Relaxed surfaces of Hf3GaN (Cmcm)

Miller indices refer to the conventional cell with roughly a = 3.3 Å, b = 11.3 Å, c = 8.8 Å. A slab's termination, or an adsorbate's site, needn't be the most stable one. Unless it was free, the lattice is the bulk crystal's, which may come from another functional.

A (001) slab (2 Ga, 6 Hf and 2 N atoms), relaxed in RPBE with the first 5 atoms held:
10
Lattice="3.373 0 0 1.6865 5.6978 0 0 0 22.0327" pbc="T T F"
Hf 3.373 4.194 6.352
N 1.687 5.657 6.562
Hf 1.687 1.419 7.043
Ga 3.373 2.896 8.874
Hf 1.687 5.149 8.874
Hf 1.687 1.476 10.672
N 3.373 0.018 11.053
Hf 3.373 4.228 11.511
Hf 3.373 0.585 13.165
Ga 1.687 2.882 13.45

A (001) slab with CO added as an adsorbate (1 C, 4 Ga, 12 Hf, 4 N and 1 O atoms), relaxed in RPBE with the first 10 atoms held:
22
Lattice="1.6865 5.6978 0 -6.7461 0 0 0 0 22.0327" pbc="T T F"
Ga -5.06 2.878 6.091
Ga -1.687 2.878 6.091
Hf -3.373 0.585 6.358
Hf 0 0.585 6.358
Hf -3.373 4.237 8.035
Hf 0 4.237 8.035
N -3.373 0 8.454
N 0 0 8.454
Hf -5.06 1.461 8.874
Hf -1.687 1.461 8.874
Hf -5.071 5.115 10.642
Hf -1.679 5.112 10.611
Ga -3.391 2.87 10.698
Ga 0.013 2.869 10.688
Hf -5.089 1.359 12.463
Hf -1.691 1.445 12.492
N -1.748 5.659 12.812
N -5.01 5.573 12.897
Hf -3.279 4.147 13.322
Hf -0.026 4.207 13.297
C -1.628 2.703 14.097
O -1.633 3.81 14.864

A (001) slab with CO added as an adsorbate (1 C, 4 Ga, 12 Hf, 4 N and 1 O atoms), relaxed in RPBE with the first 10 atoms held:
22
Lattice="1.6865 5.6978 0 -6.7461 0 0 0 0 22.0327" pbc="T T F"
Hf -3.373 4.194 6.352
Hf 0 4.194 6.352
N -5.06 5.657 6.562
N -1.687 5.657 6.562
Hf -5.06 1.419 7.043
Hf -1.687 1.419 7.043
Ga -3.373 2.896 8.874
Ga 0 2.896 8.874
Hf -5.06 5.149 8.874
Hf -1.687 5.149 8.874
Hf -5.045 1.492 10.693
Hf -1.693 1.463 10.671
N -0.025 0.022 11.079
N -1.661 5.695 11.084
Hf -3.39 4.259 11.404
Hf 0.022 4.167 11.62
Hf -3.368 0.405 13.245
Hf -0.028 0.55 13.213
Ga -1.925 2.804 13.288
Ga -4.91 2.747 13.437
C 0.06 4.648 13.663
O 0.066 5.446 14.727
